Relaxed surfaces of TiBaSr2O5 (P4/mmm)

Miller indices refer to the conventional cell with roughly a = 3.9 Å, c = 9.1 Å. A slab's termination, or an adsorbate's site, needn't be the most stable one. Unless it was free, the lattice is the bulk crystal's, which may come from another functional.

A (110) slab (4 Ba, 20 O, 8 Sr and 4 Ti atoms), relaxed in PBEsol:
36
Lattice="5.4648 0 0 0 9.0904 0 0 0 26.7297" pbc="T T F"
O 1.046 0 8.253
Ba 2.725 4.545 9.214
Ti 2.488 0 9.297
O 2.887 1.902 9.3
O 2.887 7.189 9.3
Sr 5.429 1.938 9.363
Sr 5.429 7.153 9.363
O 0.036 4.545 9.463
O 4.346 0 10.444
O 1.579 0 10.872
O 2.733 4.545 11.801
Ti 5.374 0 11.988
Sr 2.716 1.878 11.995
O 0.057 1.979 12.007
Ba 5.453 4.545 12.022
O 0.057 7.111 12.007
Sr 2.716 7.212 11.995
O 3.947 0 13.187
O 1.215 0 13.542
Ti 2.642 0 14.742
Sr 5.449 1.878 14.734
O 2.789 1.979 14.723
Ba 2.721 4.545 14.708
O 2.789 7.111 14.723
Sr 5.449 7.212 14.734
O 0 4.545 14.928
O 4.312 0 15.858
O 1.614 0 16.286
O 2.769 4.545 17.267
Ti 5.221 0 17.433
O 0.154 1.902 17.43
Sr 2.697 1.938 17.366
O 0.154 7.189 17.43
Sr 2.697 7.153 17.366
Ba 5.457 4.545 17.515
O 3.779 0 18.477

A (001) slab (2 Ba, 10 O, 4 Sr and 2 Ti atoms), relaxed in PBEsol with the first 7 atoms held:
18
Lattice="3.8642 0 0 0 3.8642 0 0 0 31.4042" pbc="T T F"
Ba 0 0 14.414
O 1.932 1.932 14.414
O 0 0 16.99
Sr 1.932 1.932 17.104
Ti 0 0 18.959
O 1.932 0 18.959
O 0 1.932 18.959
O 0 0 7.907
Sr 1.932 1.932 8.094
Ti 0 0 9.845
O 1.932 0 9.868
O 0 1.932 9.868
Sr 1.932 1.932 11.746
O 0 0 11.839
Sr 1.932 1.932 20.793
O 0 0 20.95
O 1.932 1.932 23.237
Ba 0 0 23.453

A (211) slab (14 Ba, 70 O, 28 Sr and 14 Ti atoms), relaxed in PBEsol:
126
Lattice="9.8776 0 0 -3.8307 16.1889 0 0 0 27.6841" pbc="T T F"
O 5.235 10.063 7.779
Ba 5.458 1.472 7.982
O 0.708 1.647 8.028
Sr 0.479 6.336 8.537
Sr 3.578 14.287 8.565
O 3.317 2.265 8.654
Ti 1.471 3.013 8.823
O 2.948 7.474 8.825
O 2.779 11.929 8.775
O 5.794 15.28 8.833
O 1.395 15.388 8.763
Ti 4.488 11.204 8.857
O 8.036 7.005 9.007
O -0.143 4.082 9.064
Sr 5.569 8.074 9.148
Sr 2.285 0.021 9.205
O 2.35 4.771 9.419
O 5.468 12.629 9.482
Ba 7.256 4.741 9.575
Ba 0.356 12.726 9.631
Sr 8.984 1.237 9.942
O 6.514 2.078 10.145
O 4.931 5.735 10.157
Ti 3.118 6.288 10.185
Sr 2.024 9.334 10.177
O -1.909 13.791 10.195
Ti 6.135 14.306 10.323
O 4.42 10.236 10.389
O 1.382 2.337 10.533
O -0.294 10.485 10.659
O 1.152 6.955 10.829
Sr 3.904 3.202 10.89
O 4.119 14.808 10.871
Sr 7.099 11.284 11.106
Ba -1.186 7.953 11.262
O -3.164 15.934 11.277
O 3.735 7.817 11.391
Ba 1.819 15.907 11.353
Sr 0.587 4.502 11.599
O 3.226 0.605 11.652
O 6.32 8.79 11.684
Sr 3.637 12.509 11.8
O 7.911 5.235 12.017
O 2.999 5.281 12.1
O 1.113 13.403 12.069
O 6.058 13.378 12.133
Ti 1.491 1.276 12.173
Ti 4.534 9.325 12.163
O 2.73 10.097 12.517
O -0.348 1.911 12.562
Sr 5.432 6.24 12.582
Sr -1.39 14.353 12.642
O 2.268 2.806 13.028
Ba 7.216 2.827 12.956
O 5.301 10.937 13.007
Ba 0.395 10.943 13.136
Sr 5.098 15.549 13.249
Sr 2.06 7.462 13.259
O 4.857 3.719 13.456
O -2.002 11.813 13.495
O 1.512 0.358 13.842
O 6.451 0.358 13.842
Ti 3.013 4.419 13.787
O -0.404 8.452 13.842
O 4.535 8.452 13.842
Ti 6.057 12.485 13.898
O 1.195 5.091 14.189
O 4.213 13.185 14.228
Sr 3.973 1.355 14.435
Sr 7.01 9.443 14.426
Ba -1.202 5.962 14.548
O 3.77 5.967 14.677
O -3.075 14.098 14.656
Ba 1.855 14.078 14.728
Sr 0.583 2.552 15.042
Sr 3.639 10.664 15.102
O -0.459 14.994 15.122
O 6.34 6.808 15.167
Ti 4.537 7.579 15.522
Ti -2.299 15.628 15.511
O 3.013 3.526 15.551
O 7.957 3.501 15.615
O 6.071 11.624 15.585
O 1.16 11.67 15.667
Sr 5.434 4.395 15.884
O 9.675 0.11 16.032
O 2.751 8.115 16
Sr -1.395 12.402 16.085
Ba 7.251 0.998 16.331
O 5.336 9.087 16.294
O 2.356 0.97 16.407
Ba 0.379 8.951 16.422
Sr 1.971 5.621 16.579
O 4.951 2.096 16.813
Sr 5.166 13.703 16.794
O -1.959 9.949 16.855
O -0.514 6.419 17.025
O -2.189 14.567 17.151
O 4.65 6.669 17.296
Ti 2.936 2.598 17.361
O 1.102 3.113 17.489
Sr 7.047 7.57 17.507
Ti 5.953 10.617 17.499
O 4.14 11.169 17.527
O 2.556 14.826 17.539
Sr 0.086 15.667 17.742
Ba 8.715 4.179 18.053
Ba 1.814 12.163 18.109
O 3.602 4.275 18.203
O 6.72 12.133 18.265
Sr 0.738 0.694 18.479
Sr 3.501 8.83 18.536
O -0.664 12.822 18.62
O 1.035 9.899 18.677
Ti 4.582 5.7 18.827
O 7.675 1.517 18.921
O 3.277 1.624 18.851
O 6.291 4.975 18.909
O 6.123 9.431 18.859
Ti -2.278 13.891 18.862
O 5.754 14.639 19.03
Sr 5.492 2.617 19.119
Sr -1.286 10.568 19.147
O -1.515 15.257 19.656
Ba 3.612 15.433 19.702
O 3.836 6.841 19.905

A (210) slab (6 Ba, 30 O, 12 Sr and 6 Ti atoms), relaxed in PBEsol with the first 18 atoms held:
54
Lattice="8.6407 0 0 0 9.0904 0 0 0 25.3047" pbc="T T F"
O 3.456 0 11.356
Sr 7.777 1.855 11.356
O 7.777 4.545 11.356
Sr 7.777 7.236 11.356
Ti 1.728 0 12.22
O 6.048 0 12.22
O 1.728 1.969 12.22
Ba 1.728 4.545 12.22
O 1.728 7.122 12.22
O 0 0 13.084
Sr 4.32 1.855 13.084
O 4.32 4.545 13.084
Sr 4.32 7.236 13.084
O 2.592 0 13.948
Ti 6.913 0 13.948
O 6.913 1.969 13.948
Ba 6.913 4.545 13.948
O 6.913 7.122 13.948
O 1.689 0 7.982
Sr 6.096 2.078 8.214
O 6.226 4.545 8.239
Sr 6.096 7.013 8.214
O 4.402 0 8.699
Ti 0.146 0 8.802
O 8.446 1.935 8.753
Ba 0.084 4.545 8.776
O 8.446 7.155 8.753
O 6.867 0 9.503
Sr 2.602 1.782 9.619
Sr 2.602 7.308 9.619
O 2.477 4.545 9.827
Ti 5.17 0 10.386
O 5.157 1.997 10.448
O 5.157 7.093 10.448
O 0.833 0 10.5
Ba 5.08 4.545 10.552
O 5.206 0 14.746
Sr 1.011 1.818 14.802
Sr 1.011 7.272 14.802
O 0.832 4.545 15.267
O 3.512 1.979 15.52
O 3.512 7.111 15.52
O 7.755 0 15.724
Ba 3.514 4.545 15.691
Ti 3.536 0 15.871
Sr 5.993 1.851 16.44
Sr 5.993 7.239 16.44
O 6.141 4.545 16.462
O 1.674 0 16.558
Ti 0.021 0 17.321
O 4.633 0 17.265
Ba 8.323 4.545 17.527
O 8.127 1.692 17.767
O 8.127 7.399 17.767

A (211) slab (7 Ba, 35 O, 14 Sr and 7 Ti atoms), relaxed in PBEsol with the first 24 atoms held:
63
Lattice="8.6407 0 0 -3.4563 9.2532 0 0 0 27.3377" pbc="T T F"
Sr 0.864 8.238 11.642
O 6.913 2.902 11.777
O 2.592 0.968 12.144
Ti 6.913 0.968 12.144
O 0.864 5.595 12.144
O 3.456 8.287 12.512
Sr 0.864 2.952 12.647
O 5.184 1.13 12.993
Ba 3.456 5.756 12.993
Sr -2.592 8.561 13.34
O 3.456 3.225 13.474
Ti 3.456 1.291 13.842
O 7.777 1.291 13.842
O 6.048 5.918 13.842
O 0 8.61 14.21
Sr 6.048 3.274 14.345
O 1.728 1.452 14.691
Ba 0 6.079 14.691
Sr 2.592 8.884 15.037
O 0 3.548 15.172
Ti 0 1.614 15.54
O 4.32 1.614 15.54
O 2.592 6.24 15.54
O 5.184 8.933 15.907
O 6.796 0.083 7.939
Ba 5.341 4.619 7.988
O 5.368 2.351 8.628
Sr -0.881 7.681 8.574
O 0.832 0.155 8.831
Ti 5.314 0.38 8.812
O -1.07 5.166 8.765
O 1.445 7.703 9.145
Sr 7.837 2.134 9.197
O 3.422 0.599 9.509
Ba 1.591 5.161 9.639
Sr 4.327 8.003 9.953
O 4.265 5.332 10.121
O 1.559 2.669 10.207
Ti 1.728 0.746 10.312
O 6.033 0.566 10.484
Sr 4.27 2.575 10.919
O -1.659 7.92 10.864
O -0.035 0.778 11.301
Ba -1.762 5.431 11.37
Sr 2.699 3.587 15.921
O 6.931 1.833 16.37
Ba 5.227 6.445 16.413
Sr -0.731 9.163 16.619
O 5.058 3.892 16.883
O -0.764 6.471 17.079
O 0.869 1.969 17.269
Ti 5.278 1.869 17.42
O 1.868 9.22 17.497
Sr -0.9 3.952 17.566
Ba 1.651 6.732 18.16
O 3.469 1.943 18.278
Sr 7.768 0.156 18.512
O 4.088 6.708 18.678
Ti 1.75 2.291 18.837
O 6.206 2.467 18.856
O 1.75 4.136 18.899
Sr 4.306 4.366 19.16
O 0.879 1.184 19.864
